Relaxed structures from a DFT study of these cases:
- an O vacancy with 2 N in place of 2 O beside it near the interface of amorphous HfO2 on amorphous InGa3Zn2O8
- an O vacancy near the interface of amorphous HfO2 on amorphous InGa3Zn2O8

They can include metastable forms and reference structures, such as a clean host or a free molecule. Learned potentials proposed many of the starting structures, and made any amorphous part.

A periodic cell (Ga30Hf40In10N2O157Zn20, charge +4), relaxed in r2SCAN:
259
Lattice="11 0 0 0 11 0 0 0 25.96" pbc="T T T"
O 6.315 8.397 0.041
Ga 0.849 4.846 0.212
O 0.574 1.29 0.324
Ga 1.822 9.325 0.541
O 4.515 5.734 0.744
O 4.298 10.967 0.671
O 0.519 8.049 0.841
O 3.461 8.444 0.921
Zn 4.761 1.879 0.967
In 9.695 2.423 1.047
O 10.261 5.832 0.963
O 7.67 9.948 1.371
Zn 7.25 0.832 1.739
O 1.831 5.504 1.688
O 7.175 5.846 1.711
Zn 7.083 7.946 1.786
In 9.812 9.795 1.811
O 1.067 10.355 1.914
Ga 1.396 1.275 2.063
O 3.15 2.005 2.14
O 6.234 2.586 2.147
Zn 5.715 4.544 2.08
Ga 4.513 9.745 2.098
O 0.584 3.017 2.315
Ga 0.53 6.77 2.282
O 8.99 7.772 2.313
O 9.328 0.837 2.439
Ga 8.897 5.602 2.513
In 3.485 6.747 2.459
O 8.93 3.713 2.557
Zn 2.603 3.815 2.643
O 5.258 8.05 2.868
O 5.792 0.038 2.99
O 1.736 7.849 3.16
O 4.229 4.831 3.344
O 3.378 10.148 3.496
Zn 7.59 2.846 3.618
O 10.581 5.813 3.564
Zn 4.07 1.009 3.653
Ga 1.53 9.658 3.704
Ga 0.124 4.049 3.806
O 1.189 0.742 4.017
O 10.334 9.601 3.952
O 8.168 6.022 4.294
In 10.106 0.774 4.444
O 1.85 4.218 4.53
In 9.085 7.912 4.469
Ga 6.772 10.604 4.466
Ga 5.511 7.811 4.713
O 7.131 8.843 4.714
O 3.495 6.841 4.83
O 8.052 0.922 4.919
O 10.235 2.944 4.977
O 6.648 3.504 5.105
Ga 3.421 4.989 5.084
O 3.72 1.938 5.242
Ga 7.232 5.141 5.559
O 1.666 9.303 5.575
O 5.883 6.355 5.735
O 5.915 0.203 5.987
In 1.944 1.191 5.953
Ga 2.807 8.001 6.045
Zn 5.097 2.861 6.136
O 9.756 7.855 6.438
O 4.619 8.602 6.36
O 10.877 0.254 6.457
Zn 0.045 9.255 6.619
Ga 7.504 1.1 6.735
Ga 10.492 3.388 6.724
O 3.998 4.467 6.768
Ga 4.748 10.319 7.048
O 1.067 2.588 7.272
O 10.445 5.12 7.294
O 7.848 5.178 7.345
O 3.064 10.974 7.377
O 9.143 2.254 7.452
Zn 5.634 7.075 7.456
O 6.35 2.327 7.554
Ga 9.052 6.621 7.601
O 2.158 7.381 7.67
O 8.356 10.727 7.808
Zn 0.872 5.998 8.05
Ga 10.041 0.625 8.054
O 7.398 7.604 8.208
Ga 3.802 4.572 8.61
O 0.473 9.735 8.599
O 5.757 10.337 8.595
In 7.849 3.508 8.656
Ga 7.367 9.36 8.748
Ga 2.274 10.222 8.866
Zn 1.684 2.37 8.996
O 4.589 6.341 8.973
Zn 5.593 1.391 9.073
O 3.72 2.803 9.096
O 10.204 7.016 9.181
O 2.214 5.387 9.443
Ga 2.866 7.31 9.439
O 3.571 9.061 9.543
O 7.466 1.669 9.816
O 10.208 0.935 9.89
O 2.132 0.633 10.003
O 6.332 4.231 10.037
Ga 10.825 8.732 10.023
O 9.215 4.022 10.235
O 8.869 9.496 10.206
In 6.302 6.305 10.296
Ga 8.561 0.406 10.491
Ga 9.714 5.759 10.518
O 6.443 8.717 10.473
O 1.431 7.865 10.608
O 1.055 2.922 10.722
Ga 4.915 9.854 10.67
O 5.02 0.718 10.772
In 3.465 2.015 11.117
O 8.225 6.647 11.092
Zn 0.696 0.51 11.248
Ga 1.714 4.566 11.201
Zn 6.948 2.966 11.298
O 3.537 4.139 11.507
Ga 8 8.426 11.523
O 0.127 5.434 11.614
O 0.08 9.646 11.803
In 10.069 2.971 11.941
O 5.29 6.625 12.042
O 8.002 0.512 12.271
O 4.579 9.46 12.43
Ga 1.213 8.126 12.497
N 8.001 2.037 12.585
Ga 4.011 5.493 12.605
O 2.339 6.478 12.822
O 2.88 1.097 12.864
O 0.019 1.329 12.896
O 1.387 3.824 13.241
Zn 5.787 8.167 13.227
O 10.664 7.44 13.338
O 7.742 8.504 13.276
Zn 10.241 10.486 13.437
O 9.71 4.163 13.636
Zn 3.436 10.348 13.613
Hf 0.239 5.511 13.767
Hf 1.714 2.107 14.111
O 2.134 8.755 14.059
Hf 7.317 0.918 14.316
N 4.22 5.318 14.447
Zn 9.101 7.712 14.551
Hf 3.143 7.107 14.834
O 8.815 10.722 14.819
O 5.553 1.873 14.947
O 6.906 4.562 14.924
O 5.035 7.861 14.972
O 0.287 10.601 15.069
O 1.59 5.818 15.29
O 6.072 10.449 15.312
O 8.48 2.163 15.421
Hf 5.14 3.777 15.442
O 9.957 5.92 15.442
O 3.001 10.915 15.424
O 3.058 3.02 15.47
Hf 8.729 4.205 15.503
O 0.634 2 15.813
Hf 9.96 0.872 16.13
O 8.054 7.911 16.155
Hf 1.456 9.53 16.227
Hf 4.664 0.519 16.41
Hf 6.246 8.748 16.494
O 2.716 7.85 16.651
O 10.924 8.08 16.727
O 10.891 4.067 16.966
Hf 0.481 6.102 16.979
Hf 1.804 3.042 17.213
O 5.371 4.151 17.328
O 8.283 4.495 17.456
O 4.783 9.813 17.619
O 10.116 10.437 17.571
O 6.025 1.252 17.735
O 5.489 7.238 17.689
Hf 9.153 8.564 17.837
O 3.493 1.872 17.856
O 9.488 1.887 17.904
O 2.104 10.234 17.916
O 2.075 4.932 17.954
O 7.419 9.697 17.994
Hf 6.779 5.683 18.181
Hf 3.622 8.138 18.514
O 1.019 1.843 18.662
Hf 9.96 3.722 18.811
O 10.666 5.849 18.844
O 8.173 6.984 18.794
Hf 5.243 2.827 18.947
O 1.662 7.641 19.09
Hf 10.124 0.54 19.302
Hf 6.536 0.061 19.374
Hf 2.65 0.563 19.387
O 10.118 8.479 19.619
O 6.06 4.738 19.709
O 3.803 6.445 19.684
O 6.939 2.139 19.901
Hf 1.745 5.717 19.904
O 4.639 0.979 20.024
O 8.68 4.613 20.068
O 3.372 9.5 20.082
O 0.626 4.009 20.247
O 0.787 10.826 20.233
O 8.437 10.864 20.195
O 9.805 2.21 20.482
O 4.095 3.46 20.49
Hf 9.454 6.519 20.473
Hf 0.908 8.828 20.616
O 6.194 9.811 21
O 2.328 1.676 21.177
Hf 4.665 5.332 21.301
O 0.377 6.816 21.299
Hf 7.628 3.361 21.362
O 8.101 7.711 21.401
Hf 0.532 2.428 21.523
O 2.593 5.596 21.752
Hf 4.391 9.083 21.891
Hf 8.154 9.658 21.885
O 5.3 7.209 22.026
O 10.299 9.507 22.006
Hf 4.167 2.046 22.081
O 6.577 4.909 22.14
O 2.308 8.45 22.152
O 9.091 5.58 22.374
O 6.193 2.196 22.528
O 4.196 10.991 22.539
O 8.664 2.834 23.013
O 4.18 4.006 22.962
Hf 7.232 6.678 22.961
O 0.453 3.552 23.135
Hf 1.622 6.778 23.108
O 0.413 0.987 23.215
O 7.239 8.718 23.554
O 8.693 10.796 23.55
Hf 10.704 10.202 23.815
Hf 9.61 4.423 23.941
O 0.321 8.219 23.997
O 4.304 8.94 24.031
O 3.157 1.73 24.059
Hf 7.074 2.196 24.417
O 3.109 6.385 24.421
O 0.31 5.808 24.539
O 5.806 5.991 24.505
Hf 3.905 10.871 24.575
O 6.047 0.32 24.672
Hf 1.24 2.21 24.65
O 8.536 6.435 24.677
Hf 4.114 4.499 24.862
O 1.902 10.269 24.94
O 8.052 3.852 25.203
Hf 7.495 9.999 25.172
O 5.411 3.015 25.425
Hf 10.181 7.362 25.413
Hf 4.646 7.473 25.36
O 10.673 3.496 25.528
O 2.316 3.828 25.513
O 9.592 9.414 25.554
Zn 7.188 5.443 25.814
O 8.151 1.199 25.919

A periodic cell (Ga30Hf40In10N2O157Zn20, charge +4), relaxed in r2SCAN:
259
Lattice="11 0 0 0 11 0 0 0 25.96" pbc="T T T"
Ga 0.878 4.85 0.213
O 0.643 1.344 0.338
Ga 1.848 9.34 0.527
O 4.532 5.75 0.717
O 4.344 10.991 0.665
O 0.652 7.965 0.774
O 3.499 8.471 0.918
Zn 4.783 1.9 0.981
O 10.283 5.817 0.956
In 9.715 2.463 1.076
O 7.686 9.967 1.343
O 1.853 5.513 1.708
O 7.223 5.882 1.664
Zn 7.288 0.857 1.772
Zn 7.114 7.974 1.777
In 9.787 9.846 1.824
O 1.03 10.353 1.885
Zn 5.76 4.579 1.996
Ga 1.412 1.308 2.08
Ga 4.558 9.78 2.11
O 3.166 2.043 2.166
O 6.202 2.618 2.201
Ga 0.513 6.776 2.291
O 9.098 7.801 2.299
O 0.607 3.061 2.369
In 3.493 6.796 2.427
O 9.344 0.875 2.459
Ga 8.904 5.575 2.514
O 8.855 3.699 2.577
Zn 2.647 3.861 2.666
O 5.305 8.077 2.855
O 5.808 0.052 3.065
O 1.701 7.854 3.213
O 4.311 4.876 3.324
O 3.354 10.197 3.442
O 10.569 5.788 3.575
Zn 4.098 1.05 3.661
Zn 7.498 2.902 3.691
Ga 1.514 9.689 3.669
Ga 0.22 4.081 3.896
O 1.181 0.764 4.004
O 10.341 9.648 3.992
O 8.094 6.081 4.243
In 9.088 7.941 4.441
In 10.09 0.81 4.46
O 1.945 4.383 4.592
Ga 6.748 10.625 4.565
Ga 5.55 7.779 4.706
O 3.617 6.948 4.77
O 7.135 8.857 4.777
O 8.041 0.94 4.998
O 10.278 2.948 5.008
Ga 3.618 5.073 5.057
O 3.75 1.948 5.289
O 6.699 3.521 5.324
Ga 7.325 5.214 5.628
O 1.746 9.471 5.575
O 5.872 6.319 5.813
In 1.983 1.055 5.939
Ga 2.84 8.088 5.984
O 5.924 0.25 6.119
Zn 5.125 2.796 6.239
O 9.891 7.813 6.355
O 4.634 8.694 6.358
O 10.812 0.265 6.496
Zn 0.076 9.282 6.56
Ga 7.534 1.106 6.831
Ga 10.533 3.259 6.782
O 3.788 4.554 6.878
O 1.176 2.523 7.231
O 10.976 4.998 7.187
O 8.301 5.194 7.226
Ga 4.791 10.332 7.202
Zn 1.856 5.223 7.312
Ga 9.741 6.373 7.438
O 3.106 0.029 7.471
Zn 5.562 7.241 7.459
O 2.141 7.261 7.47
O 9.12 2.263 7.56
O 6.411 2.259 7.822
O 8.296 10.711 7.899
Ga 9.989 0.524 8.136
O 7.184 7.679 8.389
O 0.442 9.72 8.595
In 7.804 3.676 8.653
Ga 4.274 4.613 8.812
O 5.721 10.415 8.816
Zn 1.895 2.318 8.92
Ga 2.22 10.241 8.896
O 4.511 6.607 9.001
Ga 7.4 9.398 8.956
Zn 5.342 1.484 9.228
O 3.83 2.795 9.192
O 10.113 6.995 9.167
O 2.407 5.328 9.309
Ga 2.736 7.302 9.28
O 6.098 4.624 9.374
O 3.479 9.072 9.551
O 10.126 0.938 9.896
O 2.117 0.638 10.038
Ga 10.754 8.641 9.962
O 9.203 4.077 10.142
In 6.349 6.594 10.14
O 8.963 9.369 10.305
Ga 9.689 5.813 10.508
O 1.163 2.956 10.609
O 1.351 7.807 10.579
O 6.425 8.768 10.703
Ga 4.843 9.867 10.696
Ga 1.791 4.662 10.909
O 4.945 0.755 10.979
Ga 8.931 0.329 11.15
O 7.497 1.877 11.159
In 3.311 2.003 11.345
O 8.219 6.619 11.27
Zn 0.758 0.406 11.374
O 0.192 5.375 11.509
O 3.459 4.096 11.567
In 10.313 3.13 11.734
Ga 7.966 8.613 11.824
O 0.119 9.608 11.946
O 5.592 6.287 12.132
N 6.757 1.972 12.152
O 4.417 9.389 12.44
O 7.866 10.471 12.413
O 10.14 1.141 12.45
Ga 1.189 8.053 12.503
Ga 4.095 5.344 12.7
O 2.249 0.907 12.823
O 2.399 6.443 12.822
Zn 7.514 5.798 13.044
O 0.989 3.496 13.241
Zn 5.579 8.047 13.218
O 9.415 4.378 13.289
O 10.617 7.329 13.315
O 7.61 7.827 13.47
Zn 10.141 10.3 13.525
Zn 3.196 10.243 13.605
Hf 0.246 5.407 13.692
Hf 7.045 0.572 14.092
O 1.981 8.663 14.148
Hf 1.259 1.875 14.38
N 4.213 5.13 14.511
O 7.166 4.634 14.589
O 5.243 1.788 14.78
Zn 9.209 7.513 14.798
O 8.665 10.478 14.837
Hf 3.123 6.908 14.851
O 4.886 7.915 15.002
O 0.298 0.003 15.058
O 7.953 1.969 15.204
O 10.441 2.415 15.179
Hf 5.467 3.778 15.193
O 1.529 5.675 15.241
O 5.932 10.392 15.248
Hf 8.952 3.908 15.388
O 10.023 5.684 15.407
O 2.906 10.817 15.443
O 2.381 2.679 15.71
Hf 9.565 0.827 16.059
Hf 1.346 9.54 16.215
O 7.928 7.678 16.273
Hf 4.569 0.549 16.374
O 10.758 8.027 16.528
Hf 6.148 8.685 16.457
O 2.48 7.73 16.643
Hf 0.577 6.121 16.969
O 0.092 3.989 17.075
O 5.505 4.041 17.119
O 8.341 4.416 17.261
O 4.724 9.766 17.546
O 10.184 10.379 17.458
Hf 1.905 3.157 17.558
O 5.408 7.187 17.64
O 6.02 1.186 17.677
O 9.358 1.84 17.829
Hf 9.08 8.531 17.827
O 3.545 1.844 17.928
O 7.416 9.712 17.913
O 2.126 10.093 17.901
O 2.216 5.123 17.966
Hf 6.816 5.686 17.992
O 0.982 1.639 18.523
Hf 3.537 8.15 18.455
Hf 9.922 3.673 18.74
O 10.646 5.824 18.795
O 8.132 6.948 18.807
Hf 5.325 2.83 18.865
O 1.587 7.662 19.091
Hf 10.2 0.494 19.197
Hf 6.591 0.078 19.361
Hf 2.723 0.454 19.397
O 6.001 4.82 19.508
O 10.079 8.464 19.579
O 3.757 6.535 19.724
O 6.995 2.173 19.847
Hf 1.73 5.755 19.926
O 4.72 0.965 20.021
O 0.785 3.886 20.016
O 8.654 4.574 19.97
O 3.427 9.51 20.05
O 8.497 10.856 20.15
O 0.814 10.784 20.222
O 9.883 2.189 20.392
O 4.162 3.45 20.419
Hf 9.421 6.469 20.427
Hf 0.841 8.803 20.649
O 6.238 9.804 20.97
O 2.378 1.653 21.09
Hf 4.674 5.341 21.211
O 0.341 6.765 21.295
Hf 7.681 3.356 21.38
O 8.151 7.698 21.403
Hf 0.58 2.396 21.478
O 2.588 5.554 21.743
Hf 4.418 9.069 21.871
Hf 8.174 9.653 21.877
Hf 4.233 2.04 22.029
O 6.574 4.915 22.008
O 5.319 7.202 22.009
O 10.314 9.488 22
O 2.321 8.417 22.096
O 9.05 5.46 22.287
O 6.247 2.194 22.495
O 4.228 10.987 22.513
O 4.222 3.998 22.907
Hf 7.229 6.67 22.926
O 8.717 2.795 23.007
O 0.485 3.55 23.063
Hf 1.654 6.758 23.108
O 0.455 0.982 23.175
O 7.252 8.714 23.519
O 8.731 10.78 23.544
Hf 10.735 10.201 23.811
Hf 9.64 4.426 23.92
O 3.188 1.738 24.017
O 0.357 8.219 23.977
O 4.301 8.944 24.01
Hf 7.121 2.194 24.425
O 3.145 6.378 24.388
O 0.332 5.798 24.515
O 5.831 5.977 24.465
Hf 1.275 2.217 24.629
O 8.602 6.441 24.593
Hf 3.947 10.883 24.558
O 6.083 0.314 24.651
Hf 4.154 4.493 24.808
O 1.926 10.299 24.932
O 8.058 3.894 25.14
Hf 7.519 9.989 25.177
O 5.437 3.015 25.419
Hf 10.226 7.371 25.412
Hf 4.679 7.479 25.351
O 10.694 3.496 25.508
O 2.339 3.846 25.475
O 9.646 9.412 25.553
Zn 7.246 5.504 25.773
O 8.193 1.25 25.911
O 6.349 8.373 25.945

A periodic cell (Ga30Hf40In10N2O157Zn20, charge +4), relaxed in r2SCAN:
259
Lattice="11 0 0 0 11 0 0 0 25.96" pbc="T T T"
O 6.291 8.379 0.035
Ga 0.813 4.828 0.247
O 0.557 1.304 0.357
Ga 1.802 9.303 0.522
O 4.494 5.744 0.727
O 4.279 10.981 0.661
O 0.574 7.967 0.788
O 3.453 8.446 0.914
Zn 4.739 1.898 0.954
O 10.229 5.803 0.99
In 9.673 2.423 1.074
O 7.646 9.962 1.347
Zn 7.212 0.839 1.697
O 1.822 5.504 1.703
O 7.163 5.84 1.711
Zn 7.101 7.945 1.782
In 9.786 9.851 1.808
O 1.021 10.338 1.873
Ga 1.393 1.291 2.071
O 3.144 2.034 2.13
Ga 4.509 9.739 2.065
O 6.229 2.563 2.151
Zn 5.773 4.525 2.235
O 9.049 7.829 2.236
O 0.581 3.046 2.332
Ga 0.524 6.774 2.287
O 9.29 0.86 2.478
Ga 8.899 5.583 2.488
In 3.478 6.755 2.463
O 8.92 3.703 2.584
Zn 2.608 3.834 2.679
O 5.263 8.06 2.851
O 5.792 0.029 2.968
O 1.715 7.856 3.184
O 4.22 4.877 3.365
O 3.351 10.172 3.424
Zn 4.098 1.014 3.598
O 10.576 5.827 3.579
Zn 7.635 2.754 3.65
Ga 1.51 9.674 3.659
Ga 0.139 4.07 3.835
O 1.183 0.755 3.966
O 10.371 9.635 3.959
O 8.145 6.13 4.182
In 9.175 7.925 4.439
Ga 6.812 10.61 4.412
In 10.127 0.815 4.482
O 1.871 4.27 4.549
O 7.21 8.862 4.645
Ga 5.574 7.843 4.678
O 8.053 0.973 4.936
O 6.557 3.662 4.899
O 3.498 6.892 4.86
O 10.255 2.974 5.031
Ga 3.436 5.049 5.136
O 3.774 1.844 5.235
Ga 7.291 5.203 5.467
O 1.779 9.483 5.569
O 5.947 6.413 5.727
In 2.036 0.958 5.917
O 5.937 0.13 5.955
Zn 5.127 2.903 6.005
Ga 2.886 8.117 6.049
O 4.699 8.671 6.304
O 9.901 7.873 6.403
O 10.913 0.283 6.464
Zn 0.138 9.301 6.625
Ga 10.81 3.421 6.718
Ga 7.437 0.931 6.759
O 4.096 4.481 6.776
O 1.381 2.546 7.123
O 8.148 5.172 7.11
Ga 4.856 10.306 7.142
O 10.788 5.171 7.244
O 6.455 2.357 7.354
Zn 5.857 7.267 7.394
O 3.197 10.985 7.514
Ga 9.299 6.578 7.566
O 2.22 7.653 7.714
O 8.497 10.72 7.71
O 9.637 2.455 7.837
Ga 10.12 0.584 8.131
Zn 1.141 6.074 8.094
O 7.585 7.618 8.241
In 7.755 3.639 8.526
Ga 4.343 4.71 8.63
O 0.56 9.903 8.644
O 5.948 10.348 8.614
Zn 2.255 2.429 8.74
Ga 7.609 9.393 8.817
O 4.726 6.773 8.876
Ga 2.384 10.318 9.031
Zn 5.644 1.576 9.077
O 4.069 2.874 9.184
O 10.348 6.956 9.177
O 6.104 4.667 9.339
O 2.595 5.498 9.382
Ga 3.079 7.476 9.424
O 7.517 1.757 9.518
Zn 10.476 2.993 9.658
Ga 10.898 8.712 9.943
O 3.656 9.251 9.894
O 10.18 1.003 10.038
O 9.105 4.223 10.033
O 2.231 0.799 10.072
O 9.078 9.373 10.111
In 6.425 6.534 10.204
O 1.225 3.161 10.257
O 1.535 7.783 10.505
Ga 9.749 5.81 10.613
O 6.607 8.797 10.555
O 5.212 0.812 10.805
Ga 8.465 1.05 10.792
Ga 5.18 9.992 10.772
Ga 1.821 4.743 10.939
Zn 0.753 0.529 11.243
In 3.639 2.054 11.222
O 8.286 6.719 11.171
Ga 8.219 8.545 11.55
O 0.235 5.409 11.598
O 3.411 4.086 11.711
O 0.264 9.597 11.682
O 5.24 6.719 11.939
Ga 1.348 8.089 12.366
O 8.425 10.916 12.484
N 8.108 1.49 12.57
Ga 4.068 5.513 12.624
O 5.377 9.969 12.735
O 2.318 6.322 12.849
O 3.033 1.069 12.915
O 0.178 1.087 13.001
In 9.834 2.691 13.168
Zn 5.965 8.06 13.216
Zn 10.247 10.284 13.23
O 7.906 8.493 13.321
O 10.84 7.507 13.373
O 9.401 4.651 13.549
O 2.542 8.727 13.65
O 0.922 3.531 13.703
Hf 0.3 5.515 13.747
Zn 3.662 10.333 13.698
Hf 6.666 0.382 13.917
Hf 1.786 1.791 14.31
O 5.779 2.087 14.387
N 4.284 5.349 14.481
Zn 9.23 7.749 14.605
Hf 3.149 7.17 14.829
O 5.09 7.821 14.91
O 10.662 10.223 15.063
O 9.113 2.505 15.162
O 7.992 0.008 15.27
O 1.623 5.875 15.336
O 2.582 10.925 15.318
Hf 5.118 3.673 15.383
O 5.349 10.436 15.401
O 10.031 6.015 15.51
O 3.086 2.803 15.596
O 6.83 4.838 15.56
Hf 8.802 4.396 15.652
O 0.619 1.583 15.999
Hf 9.61 0.807 16.124
O 7.977 7.966 16.108
Hf 1.057 9.679 16.43
Hf 6.167 8.795 16.491
O 2.617 8.105 16.578
Hf 4.049 0.262 16.819
O 10.854 8.025 16.837
O 10.82 4.022 16.923
Hf 0.51 6.083 17.04
Hf 1.64 2.943 17.259
O 5.141 4.005 17.317
O 8.293 4.351 17.612
O 5.381 7.223 17.564
O 10.313 10.371 17.601
O 5.67 1.17 17.673
O 2.285 10.476 17.836
O 9.247 1.746 17.907
Hf 6.626 5.552 17.911
Hf 9.031 8.46 17.865
O 4.796 9.714 17.924
O 1.998 4.842 18.008
O 7.4 9.713 17.969
O 3.247 1.887 18.088
Hf 3.536 8.063 18.522
O 8.068 6.854 18.678
O 0.745 1.916 18.791
Hf 9.899 3.631 18.837
Hf 5.101 2.793 18.947
O 10.589 5.75 18.852
O 1.558 7.573 19.013
Hf 9.999 0.486 19.316
Hf 6.377 10.998 19.343
Hf 2.513 0.579 19.61
O 5.98 4.726 19.569
O 10.018 8.392 19.626
O 3.735 6.42 19.669
O 6.815 2.054 19.833
Hf 1.658 5.644 19.947
O 4.506 0.926 20.102
O 3.159 9.436 20.105
O 8.676 4.516 20.162
O 0.687 10.741 20.213
O 8.31 10.803 20.177
O 0.522 4 20.358
O 9.654 2.142 20.519
O 4.033 3.437 20.534
Hf 9.355 6.449 20.459
Hf 0.834 8.742 20.633
O 6.074 9.768 20.98
O 2.198 1.715 21.291
Hf 7.56 3.245 21.323
Hf 4.646 5.315 21.267
O 0.311 6.763 21.285
O 7.976 7.663 21.33
Hf 0.368 2.422 21.593
O 2.557 5.583 21.759
Hf 4.287 9.043 21.909
Hf 8.067 9.598 21.857
O 5.222 7.182 22.028
O 10.22 9.461 21.98
Hf 4.109 2.052 22.136
O 6.559 4.873 22.051
O 2.213 8.406 22.188
O 9.06 5.641 22.417
O 6.139 2.147 22.525
O 4.087 10.967 22.54
O 8.615 2.844 23.005
O 4.165 4.013 22.976
Hf 7.19 6.638 22.955
Hf 1.555 6.721 23.138
O 0.39 3.562 23.179
O 0.322 0.977 23.256
O 7.206 8.666 23.542
O 8.63 10.754 23.518
Hf 10.631 10.16 23.796
Hf 9.548 4.439 23.974
O 0.231 8.179 23.983
O 4.265 8.925 24.026
O 3.117 1.726 24.088
Hf 7.045 2.179 24.418
O 3.061 6.377 24.427
O 5.768 5.963 24.476
O 0.254 5.791 24.578
Hf 3.857 10.852 24.581
O 6.018 0.296 24.659
Hf 1.193 2.204 24.672
O 8.486 6.407 24.711
Hf 4.076 4.494 24.881
O 1.864 10.252 24.926
O 7.997 3.838 25.21
Hf 7.455 9.974 25.159
O 5.381 3 25.407
Hf 4.623 7.451 25.36
O 10.622 3.487 25.545
O 2.272 3.821 25.519
Hf 10.127 7.357 25.452
O 9.573 9.42 25.552
Zn 7.109 5.419 25.826
O 8.14 1.192 25.9
